Relaxed structures from a DFT study of interstitial H at the inversion domain boundary of the type IDB* on (10-10) in AlN (P63mc)

They can include metastable forms and reference structures, such as a clean host or a free molecule. Learned potentials proposed many of the starting structures, and made any amorphous part.

A guest at one site (Al168HN168, charge +1), relaxed in r2SCAN:
337
Lattice="9.3213 0 0 0 9.9579 0 0 0 37.7299" pbc="T T T"
Al 6.215 4.93 0.849
N 0.001 3.03 0.865
N 3.108 3.03 0.865
N 6.215 3.031 0.865
Al 0.001 4.929 0.85
Al 3.108 4.929 0.85
N 0.001 8.009 0.866
N 3.108 8.009 0.866
N 6.215 8.01 0.867
Al 0.001 9.908 0.854
Al 3.108 9.908 0.854
Al 6.215 9.909 0.854
Al 1.555 2.436 1.744
Al 4.662 2.438 1.746
Al 7.768 2.438 1.746
Al 1.555 7.417 1.746
Al 4.662 7.419 1.748
Al 7.768 7.419 1.748
N 1.555 0.538 1.764
N 4.661 0.539 1.764
N 7.769 0.539 1.764
N 1.555 5.517 1.76
N 4.662 5.519 1.759
N 7.768 5.519 1.759
Al 1.554 4.919 3.535
Al 4.669 4.927 3.535
Al 7.761 4.927 3.535
Al 1.555 9.903 3.545
Al 4.665 9.906 3.546
Al 7.765 9.906 3.546
N 1.555 3.021 3.553
N 4.661 3.027 3.554
N 7.769 3.027 3.554
N 1.555 8.003 3.556
N 4.661 8.004 3.559
N 7.769 8.004 3.559
Al 3.11 2.425 4.426
Al 6.215 2.433 4.436
Al 9.32 2.425 4.426
N 0.003 5.517 4.444
N 3.106 5.517 4.444
Al 0.002 7.414 4.43
Al 3.107 7.414 4.43
Al 6.215 7.414 4.439
N 0.001 0.527 4.458
N 3.108 0.527 4.458
N 6.215 0.536 4.456
N 6.215 5.514 4.456
N 0.008 3.031 6.237
N 3.101 3.031 6.237
N 6.215 3.035 6.24
Al 3.181 4.912 6.197
Al 9.25 4.912 6.197
N 6.215 8.015 6.243
Al 3.121 9.889 6.245
Al 9.309 9.889 6.245
Al 6.215 4.923 6.25
N 0.009 7.982 6.253
N 3.1 7.982 6.253
Al 6.215 9.908 6.251
N 1.554 0.477 7.126
N 4.659 0.527 7.123
N 7.772 0.527 7.123
Al 1.555 2.368 7.068
Al 4.664 2.448 7.109
Al 7.766 2.448 7.11
N 4.665 5.511 7.126
N 7.765 5.511 7.126
Al 4.671 7.433 7.118
Al 7.759 7.433 7.118
N 1.554 5.428 7.158
Al 1.555 7.526 7.158
H 1.554 4.518 7.646
N 1.554 2.58 8.948
Al 1.554 0.644 9.014
Al 4.665 0.65 9.007
Al 7.765 0.65 9.007
N 4.66 2.571 8.985
N 7.77 2.571 8.985
Al 4.666 5.623 9.013
Al 7.764 5.623 9.012
N 4.66 7.543 8.994
N 7.77 7.543 8.994
N 1.554 7.586 9.01
Al 1.555 5.74 9.171
N -0.001 0.075 9.874
N 3.11 0.075 9.874
N 6.215 0.061 9.87
Al 0.002 3.148 9.858
Al 3.107 3.148 9.858
Al 6.215 3.148 9.864
N 6.215 5.039 9.874
N 0.003 5.05 9.88
N 3.106 5.051 9.88
Al 6.215 8.129 9.868
Al 3.134 8.155 9.886
Al 9.297 8.155 9.886
Al 0 0.67 11.683
Al 3.109 0.67 11.683
Al 6.215 0.662 11.677
N 0.004 2.567 11.651
N 3.105 2.567 11.651
N 6.215 2.559 11.655
Al 3.119 5.642 11.702
Al 6.215 5.641 11.681
Al 9.311 5.642 11.702
N 0.001 7.539 11.662
N 3.109 7.539 11.662
N 6.215 7.539 11.66
N 1.554 0.073 12.557
N 4.661 0.071 12.558
N 7.769 0.071 12.558
Al 1.555 3.15 12.566
Al 4.663 3.145 12.565
Al 7.767 3.145 12.565
N 4.667 5.046 12.564
N 7.764 5.046 12.564
N 1.555 5.052 12.56
Al 1.554 8.131 12.572
Al 4.665 8.129 12.572
Al 7.765 8.129 12.572
N 1.555 2.558 14.348
N 4.661 2.557 14.349
N 7.769 2.557 14.348
Al 1.554 0.659 14.366
Al 4.662 0.658 14.365
Al 7.768 0.658 14.365
Al 1.554 5.638 14.37
Al 4.664 5.636 14.37
Al 7.767 5.636 14.37
N 1.554 7.537 14.352
N 4.662 7.535 14.353
N 7.768 7.535 14.353
N 0.001 0.066 15.248
N 3.108 0.066 15.248
N 6.215 0.066 15.248
N 0.001 5.045 15.249
N 3.108 5.045 15.249
Al 0.001 3.145 15.258
Al 3.108 3.145 15.258
Al 6.215 3.144 15.258
N 6.215 5.044 15.252
Al 0.001 8.125 15.26
Al 3.108 8.125 15.26
Al 6.215 8.125 15.261
N 0.001 2.553 17.041
N 3.108 2.553 17.041
N 6.215 2.553 17.041
N 0.001 7.532 17.043
N 3.108 7.532 17.043
N 6.215 7.532 17.043
Al 0.001 0.654 17.053
Al 3.108 0.654 17.053
Al 6.215 0.654 17.053
Al 0.001 5.633 17.054
Al 3.108 5.633 17.054
Al 6.215 5.632 17.055
N 1.554 0.063 17.938
N 4.662 0.063 17.939
N 7.769 0.063 17.939
Al 1.554 3.142 17.947
Al 4.662 3.142 17.947
Al 7.769 3.142 17.947
N 1.554 5.042 17.939
N 4.661 5.041 17.94
N 7.769 5.041 17.94
Al 1.554 8.121 17.948
Al 4.662 8.121 17.948
Al 7.769 8.121 17.948
Al 1.554 0.651 19.74
Al 4.662 0.651 19.74
Al 7.769 0.651 19.74
N 1.554 2.551 19.732
N 4.662 2.55 19.732
N 7.769 2.55 19.732
Al 1.554 5.63 19.741
Al 4.661 5.63 19.741
Al 7.769 5.63 19.741
N 1.554 7.53 19.733
N 4.662 7.529 19.733
N 7.769 7.529 19.733
N 0.001 0.061 20.629
N 3.108 0.061 20.629
N 6.215 0.061 20.629
Al 0.001 3.14 20.634
Al 3.108 3.14 20.634
Al 6.215 3.14 20.634
N 0.001 5.039 20.629
N 3.108 5.039 20.629
N 6.215 5.039 20.629
Al 0.001 8.119 20.635
Al 3.108 8.119 20.635
Al 6.215 8.119 20.635
Al 0.001 0.648 22.429
Al 3.108 0.648 22.429
Al 6.215 0.648 22.429
N 0.001 2.549 22.423
N 3.108 2.549 22.423
N 6.215 2.549 22.423
Al 0.001 5.627 22.429
Al 3.108 5.627 22.429
Al 6.215 5.627 22.429
N 0.001 7.528 22.423
N 3.108 7.528 22.423
N 6.215 7.528 22.423
N 1.555 0.06 23.319
N 4.662 0.06 23.319
N 7.769 0.06 23.319
Al 1.555 3.141 23.317
Al 4.662 3.141 23.317
Al 7.769 3.141 23.317
N 1.555 5.038 23.32
N 4.662 5.038 23.319
N 7.769 5.038 23.319
Al 1.555 8.12 23.318
Al 4.662 8.12 23.318
Al 7.769 8.12 23.318
Al 1.555 0.652 25.122
Al 4.662 0.652 25.122
Al 7.769 0.652 25.122
N 1.555 2.542 25.111
N 4.662 2.542 25.111
N 7.769 2.542 25.111
Al 1.555 5.631 25.122
Al 4.662 5.631 25.122
Al 7.769 5.631 25.122
N 1.555 7.521 25.111
N 4.662 7.521 25.111
N 7.769 7.521 25.111
N 0.001 0.069 25.984
N 3.108 0.069 25.984
N 6.215 0.069 25.984
Al 0.001 3.127 25.979
Al 3.108 3.127 25.979
Al 6.215 3.127 25.979
N 0.001 5.048 25.984
N 3.108 5.048 25.984
N 6.215 5.048 25.984
Al 0.001 8.106 25.979
Al 3.108 8.106 25.979
Al 6.215 8.106 25.979
N 0.001 3.03 27.859
N 3.108 3.03 27.859
N 6.215 3.03 27.859
Al 0.001 4.95 27.863
Al 3.108 4.95 27.863
Al 6.215 4.95 27.863
N 0.001 8.009 27.86
N 3.108 8.009 27.86
N 6.215 8.009 27.86
Al 0.001 9.929 27.863
Al 3.108 9.929 27.863
Al 6.215 9.929 27.863
N 1.555 0.556 28.733
N 4.662 0.556 28.733
N 7.769 0.556 28.733
Al 1.555 2.446 28.72
Al 4.662 2.446 28.72
Al 7.769 2.446 28.72
N 1.555 5.535 28.733
N 4.662 5.535 28.733
N 7.769 5.535 28.733
Al 1.555 7.425 28.72
Al 4.662 7.425 28.72
Al 7.769 7.425 28.72
N 1.555 3.038 30.524
N 4.662 3.038 30.524
N 7.769 3.038 30.524
Al 1.555 4.935 30.525
Al 4.662 4.935 30.525
Al 7.769 4.935 30.525
N 1.555 8.017 30.524
N 4.662 8.017 30.524
N 7.769 8.017 30.524
Al 1.555 9.914 30.525
Al 4.662 9.914 30.525
Al 7.769 9.914 30.525
N 0.001 0.548 31.42
N 3.108 0.548 31.42
N 6.215 0.548 31.42
Al 0.001 2.449 31.413
Al 3.108 2.449 31.413
Al 6.215 2.449 31.413
N 0.001 5.527 31.42
N 3.108 5.527 31.42
N 6.215 5.527 31.42
Al 0.001 7.428 31.413
Al 3.108 7.428 31.413
Al 6.215 7.428 31.413
N 0.001 3.037 33.214
N 3.108 3.037 33.214
N 6.215 3.037 33.214
Al 0.001 4.936 33.207
Al 3.108 4.936 33.207
Al 6.215 4.936 33.207
N 0.001 8.016 33.215
N 3.108 8.016 33.215
N 6.215 8.016 33.215
Al 0.001 9.915 33.208
Al 3.108 9.915 33.208
Al 6.215 9.915 33.208
N 1.555 0.546 34.111
N 4.662 0.546 34.111
N 7.769 0.546 34.111
Al 1.555 2.446 34.101
Al 4.662 2.446 34.101
Al 7.769 2.446 34.101
N 1.555 5.525 34.11
N 4.662 5.526 34.11
N 7.769 5.526 34.11
Al 1.555 7.425 34.102
Al 4.662 7.425 34.102
Al 7.769 7.425 34.102
N 1.555 3.034 35.905
N 4.662 3.034 35.904
N 7.769 3.034 35.904
Al 1.555 4.933 35.894
Al 4.662 4.934 35.893
Al 7.769 4.934 35.893
N 1.555 8.013 35.905
N 4.662 8.013 35.905
N 7.769 8.013 35.905
Al 1.555 9.912 35.895
Al 4.662 9.912 35.895
Al 7.769 9.912 35.895
N 0.001 0.543 36.802
N 3.108 0.543 36.802
N 6.215 0.543 36.802
Al 0.001 2.442 36.789
Al 3.108 2.442 36.789
Al 6.215 2.443 36.789
N 0.001 5.522 36.8
N 3.108 5.522 36.8
N 6.215 5.523 36.799
Al 0.001 7.422 36.789
Al 3.108 7.422 36.789
Al 6.215 7.422 36.79

A guest at one site (Al168HN168, charge +1), relaxed in r2SCAN:
337
Lattice="9.3213 0 0 0 9.9579 0 0 0 37.7299" pbc="T T T"
N 3.134 3.089 0.849
N 9.295 3.089 0.849
Al 3.21 5.003 0.798
Al 9.219 5.003 0.798
Al 3.153 9.829 0.834
Al 9.276 9.828 0.834
N 6.215 3.019 0.868
Al 6.214 4.918 0.86
N -0.001 7.931 0.862
N 3.108 7.932 0.862
N 6.214 8.019 0.861
Al 6.214 9.917 0.856
N 1.553 0.281 1.765
N 4.649 0.531 1.757
N 7.78 0.531 1.757
H 1.551 1.291 1.762
Al 4.656 2.434 1.764
Al 7.773 2.435 1.764
Al 1.554 3.267 1.765
N 1.554 5.357 1.764
N 4.688 5.53 1.778
N 7.741 5.53 1.778
Al 1.554 7.36 1.764
Al 4.684 7.42 1.775
Al 7.745 7.42 1.775
N 4.656 3.026 3.553
N 7.773 3.026 3.553
N 1.554 3.089 3.59
Al 4.671 4.926 3.575
Al 7.759 4.926 3.575
N 1.554 7.933 3.561
N 4.664 8.014 3.56
N 7.765 8.014 3.559
Al 1.554 9.832 3.62
Al 4.662 9.913 3.565
Al 7.767 9.913 3.565
Al 1.554 5.004 3.692
N 0.011 0.534 4.45
N 3.097 0.534 4.45
N 6.214 0.545 4.451
Al 0 2.435 4.456
Al 3.107 2.435 4.456
Al 6.215 2.44 4.458
N 3.135 5.533 4.483
N 6.215 5.521 4.462
N 9.294 5.533 4.483
Al 3.131 7.419 4.479
Al 6.215 7.42 4.466
Al 9.298 7.419 4.479
N 0 3.039 6.243
N 3.108 3.039 6.243
N 6.214 3.044 6.243
N 6.215 8.023 6.249
Al 3.118 4.928 6.293
Al 6.215 4.934 6.276
Al 9.311 4.928 6.293
N 3.109 8.028 6.253
N 9.32 8.028 6.253
Al 3.109 9.916 6.278
Al 6.215 9.913 6.267
Al 9.32 9.916 6.278
N 1.554 0.541 7.123
N 4.663 0.541 7.121
N 7.766 0.541 7.121
Al 1.554 2.459 7.128
Al 4.663 2.459 7.127
Al 7.766 2.459 7.127
N 1.554 5.517 7.123
N 4.666 5.52 7.133
N 7.763 5.52 7.133
Al 1.554 7.44 7.131
Al 4.663 7.441 7.135
Al 7.766 7.441 7.135
Al 1.554 0.642 9.016
Al 4.662 0.641 9.014
Al 7.767 0.641 9.014
N 1.554 2.563 8.996
N 4.661 2.562 8.995
N 7.768 2.562 8.995
Al 1.554 5.62 9.018
Al 4.663 5.621 9.023
Al 7.766 5.621 9.023
N 1.554 7.54 8.998
N 4.662 7.542 9.002
N 7.767 7.542 9.002
N 0 0.055 9.87
N 3.107 0.055 9.87
N 6.215 0.056 9.871
Al 0 3.144 9.872
Al 3.108 3.144 9.872
Al 6.215 3.143 9.872
N 0 5.033 9.873
N 3.107 5.033 9.873
N 6.215 5.033 9.877
Al 0.001 8.123 9.874
Al 3.107 8.123 9.874
Al 6.215 8.125 9.876
Al 0 0.653 11.677
Al 3.108 0.653 11.677
Al 6.214 0.653 11.678
N 0 2.55 11.661
N 3.107 2.55 11.661
N 6.214 2.55 11.662
Al 0.001 5.632 11.679
Al 3.107 5.632 11.679
Al 6.214 5.632 11.681
N 0.001 7.529 11.663
N 3.107 7.529 11.663
N 6.215 7.529 11.664
N 1.554 0.059 12.558
N 4.661 0.059 12.558
N 7.768 0.059 12.558
Al 1.554 3.137 12.565
Al 4.661 3.137 12.565
Al 7.768 3.137 12.565
N 1.554 5.038 12.559
N 4.66 5.038 12.56
N 7.769 5.038 12.56
Al 1.554 8.117 12.566
Al 4.661 8.117 12.566
Al 7.768 8.117 12.566
Al 1.554 0.649 14.36
Al 4.661 0.649 14.36
Al 7.768 0.649 14.36
N 1.554 2.548 14.352
N 4.661 2.548 14.352
N 7.768 2.548 14.352
Al 1.554 5.627 14.361
Al 4.661 5.627 14.361
Al 7.768 5.627 14.361
N 1.554 7.527 14.353
N 4.661 7.527 14.353
N 7.768 7.527 14.353
N 0 0.058 15.248
N 3.107 0.058 15.248
N 6.214 0.058 15.248
N 0 5.037 15.249
N 3.107 5.037 15.249
N 6.214 5.037 15.248
Al 0 3.137 15.253
Al 3.107 3.137 15.253
Al 6.214 3.137 15.253
Al 0 8.116 15.254
Al 3.107 8.116 15.254
Al 6.214 8.116 15.254
Al 0 0.647 17.046
Al 3.107 0.647 17.046
Al 6.214 0.647 17.046
N 0 2.547 17.042
N 3.107 2.547 17.042
N 6.214 2.547 17.042
Al 0 5.626 17.046
Al 3.107 5.626 17.046
Al 6.214 5.626 17.046
N 0 7.526 17.042
N 3.107 7.526 17.042
N 6.214 7.526 17.042
N 1.554 0.057 17.938
N 4.661 0.057 17.938
N 7.768 0.057 17.938
Al 1.554 3.137 17.94
Al 4.661 3.137 17.94
Al 7.768 3.137 17.94
N 1.554 5.036 17.938
N 4.661 5.036 17.938
N 7.768 5.036 17.938
Al 1.554 8.116 17.941
Al 4.661 8.116 17.941
Al 7.768 8.116 17.941
Al 1.554 0.647 19.733
Al 4.661 0.647 19.733
Al 7.768 0.647 19.733
N 1.554 2.547 19.732
N 4.661 2.547 19.732
N 7.768 2.547 19.732
Al 1.554 5.626 19.733
Al 4.661 5.626 19.733
Al 7.768 5.626 19.733
N 1.554 7.526 19.732
N 4.661 7.526 19.732
N 7.768 7.526 19.732
N 0 0.058 20.627
N 3.107 0.058 20.627
N 6.214 0.058 20.627
Al 0 3.138 20.626
Al 3.107 3.138 20.626
Al 6.214 3.138 20.626
N 0 5.037 20.627
N 3.107 5.037 20.627
N 6.214 5.037 20.627
Al 0 8.117 20.626
Al 3.107 8.117 20.626
Al 6.214 8.117 20.626
Al 0 0.648 22.421
Al 3.107 0.648 22.421
Al 6.214 0.648 22.421
N 0 2.548 22.421
N 3.107 2.548 22.421
N 6.214 2.548 22.421
Al 0 5.627 22.42
Al 3.107 5.627 22.42
Al 6.214 5.627 22.42
N 0 7.527 22.421
N 3.107 7.527 22.421
N 6.214 7.527 22.421
N 1.554 0.06 23.317
N 4.661 0.06 23.317
N 7.768 0.06 23.317
Al 1.554 3.142 23.308
Al 4.661 3.142 23.308
Al 7.768 3.142 23.308
N 1.554 5.039 23.317
N 4.661 5.039 23.317
N 7.768 5.039 23.317
Al 1.554 8.121 23.308
Al 4.661 8.121 23.308
Al 7.768 8.121 23.308
Al 1.554 0.654 25.112
Al 4.661 0.654 25.112
Al 7.768 0.654 25.112
N 1.554 2.544 25.108
N 4.661 2.544 25.108
N 7.768 2.544 25.108
Al 1.554 5.633 25.112
Al 4.661 5.633 25.112
Al 7.768 5.633 25.112
N 1.554 7.523 25.108
N 4.661 7.523 25.108
N 7.768 7.523 25.108
N 0 0.072 25.98
N 3.107 0.072 25.98
N 6.214 0.072 25.981
Al 0 3.13 25.969
Al 3.107 3.13 25.969
Al 6.214 3.13 25.97
N 0 5.051 25.98
N 3.107 5.051 25.98
N 6.214 5.051 25.98
Al 0 8.11 25.969
Al 3.107 8.11 25.969
Al 6.214 8.11 25.97
N 0 3.033 27.856
N 3.107 3.033 27.856
N 6.214 3.033 27.856
Al 0 4.953 27.852
Al 3.107 4.953 27.852
Al 6.214 4.953 27.852
N 0 8.013 27.856
N 3.107 8.013 27.856
N 6.214 8.013 27.856
Al 0 9.932 27.854
Al 3.107 9.932 27.854
Al 6.214 9.932 27.854
N 1.554 0.559 28.73
N 4.661 0.56 28.729
N 7.768 0.56 28.729
Al 1.554 2.449 28.71
Al 4.661 2.449 28.71
Al 7.768 2.449 28.71
N 1.554 5.539 28.728
N 4.661 5.539 28.727
N 7.768 5.539 28.727
Al 1.554 7.428 28.71
Al 4.661 7.428 28.709
Al 7.768 7.428 28.709
N 1.554 3.04 30.521
N 4.661 3.04 30.521
N 7.768 3.04 30.521
Al 1.554 4.937 30.513
Al 4.66 4.937 30.512
Al 7.768 4.937 30.512
N 1.554 8.019 30.52
N 4.661 8.019 30.519
N 7.768 8.019 30.519
Al 1.554 9.916 30.515
Al 4.66 9.916 30.515
Al 7.768 9.916 30.515
N 0.001 0.55 31.418
N 3.107 0.55 31.418
N 6.214 0.55 31.416
Al 6.214 2.45 31.403
Al 0 2.45 31.404
Al 3.107 2.45 31.404
N 0 5.529 31.413
N 3.108 5.529 31.413
N 6.214 5.529 31.41
Al 0 7.429 31.401
Al 3.108 7.429 31.401
Al 6.214 7.43 31.4
N 0.001 3.036 33.212
N 3.107 3.036 33.212
N 6.214 3.036 33.211
Al -0.001 4.935 33.193
Al 3.108 4.935 33.193
Al 6.214 4.935 33.188
N 0 8.015 33.209
N 3.108 8.015 33.209
N 6.214 8.017 33.207
Al 0.001 9.915 33.199
Al 3.107 9.915 33.199
Al 6.214 9.916 33.197
N 1.554 0.546 34.112
N 4.66 0.546 34.107
N 7.769 0.546 34.107
Al 1.554 2.444 34.095
Al 4.661 2.444 34.094
Al 7.768 2.444 34.094
N 1.554 5.524 34.101
N 4.664 5.525 34.098
N 7.764 5.525 34.098
Al 1.554 7.424 34.087
Al 4.663 7.426 34.089
Al 7.765 7.426 34.089
N 1.554 3.026 35.908
N 4.659 3.028 35.903
N 7.77 3.027 35.903
Al 1.554 4.925 35.874
Al 4.672 4.926 35.87
Al 7.757 4.926 35.87
N 1.554 8.015 35.896
N 4.665 8.016 35.897
N 7.764 8.015 35.897
Al 1.554 9.912 35.892
Al 4.666 9.914 35.886
Al 7.762 9.914 35.886
N 3.109 0.532 36.814
N 6.214 0.543 36.799
N 9.32 0.532 36.814
Al 0.002 2.437 36.794
Al 3.106 2.437 36.794
Al 6.214 2.44 36.791
N 3.114 5.531 36.761
N 6.214 5.516 36.802
N 9.315 5.531 36.762
Al 3.111 7.42 36.76
Al 6.214 7.422 36.789
Al 9.318 7.42 36.76
